Computed properties of LiAgMn2Zr2S8 (Imm2)

LiAgMn2Zr2S8 was modelled from CuMnZrS4 (Imma; itself a constructed crystal) by replacing Cu by Li, then replacing 50% of the Li by Ag in an ordered pattern.

r2SCAN: meta-GGA DFT (VASP), gave the structure
PBEsol: plane-wave DFT (VASP), relaxed for itself
MACE-MPA-0: machine-learned potential, relaxed for itself

Computing times, on virtual CPUs of a shared Intel Xeon server
Method | k-points | One run
r2SCAN (VASP) | 5×5×5 | not given
r2SCAN (GPAW) | 5×5×5 | 13 min on 8 CPUs
PBEsol (VASP) | 5×5×5 | not given
B1WC (VASP) | 2×2×2 | not given
HSE06 (VASP) | 2×2×2 | not given
MACE-MPA-0 | n/a | under 1 s on 1 CPU
PBEsol+DMFT (w2dynamics) | 6×6×6 | not given
One run is the wall time to compute the 14-atom cell from scratch, at fixed geometry with those k-points, plus any analysis of its bands, orbitals and charges, which differs between methods. Semilocal runs correct the energies, forces and stresses of B1WC (VASP) and HSE06 (VASP) for a coarse k-mesh, and a single run's time leaves them out. DMFT's k-points and times are for primitive cells, which can have fewer atoms, and one run covers its bands and all the iterations of its loop.

The formation energy's elemental references include antiferromagnetic fcc Mn and the S8 molecule. Bulk LiAgMn2Zr2S8 was computed with parallel spins. At its relaxed geometry under PBEsol, one antiparallel start ends about 20 meV per magnetic atom lower, so the moment, gap and stability given are not the ground state's.

data_LiAgMn2Zr2S8
_symmetry_space_group_name_H-M 'Imm2'
_symmetry_Int_Tables_number 44
_cell_length_a 7.443
_cell_length_b 7.549
_cell_length_c 10.233
_cell_angle_alpha 90
_cell_angle_beta 90
_cell_angle_gamma 90
loop_
_atom_site_label
_atom_site_fract_x
_atom_site_fract_y
_atom_site_fract_z
S1 0.2366 0 0.0075
S2 0.2641 0 0.4864
S3 0 0.2264 0.2475
S4 0 0.2841 0.753
Mn1 0.2477 0 0.2488
Ag1 0 0 0.6384
Li1 0 0.5 0.3704
Zr1 0 0.2483 0.0024

Method | Formation energy (eV/atom) | Spin moment per atom (μB) | Volume per atom (Å³) | Bulk modulus (GPa)
r2SCAN | −1.280 | 0.57 | 20.54 | n/a
PBEsol | −1.019 | 0.53 | 19.39 | n/a
MACE-MPA-0 | −1.009 | n/a | 20.97 | 59

It has no band gap in r2SCAN. Dynamical mean-field theory (PBEsol+DMFT in w2dynamics; U = 6 eV and J = 0.76 eV on Mn d; a static U of 3 eV on S p) describes the paramagnet at 600 K. Such results depend on U and J, and some true Mott insulators stay metals. The paramagnet is a bad metal, in which d electrons of Mn scatter too strongly to form quasiparticles, so it has no mass enhancement. It has unscreened d moments of up to 4.1 μB.

At 0 K, MACE-MPA-0 finds no imaginary vibration at the zone centre.